Relaxed crystal structures

Li2ZnSiS4 (I-4), relaxed in r2SCAN+rVV10:
{"group": "I-4", "cell": {"a": 5.529, "c": 9.997}, "sites": [["Li", "2a", 0, 0, 0], ["Li", "2c", 0, 0.5, 0.25], ["Zn", "2b", 0, 0, 0.5], ["Si", "2d", 0, 0.5, 0.75], ["S", "8g", 0.2208, 0.2701, 0.63]]}

Li2ZnSnSe4 (I-42m), relaxed in r2SCAN+rVV10:
{"group": "I-42m", "cell": {"a": 5.669, "c": 11.988}, "sites": [["Li", "4d", 0, 0.5, 0.25], ["Zn", "2a", 0, 0, 0], ["Sn", "2b", 0, 0, 0.5], ["Se", "8i", 0.2436, 0.2436, 0.1251]]}
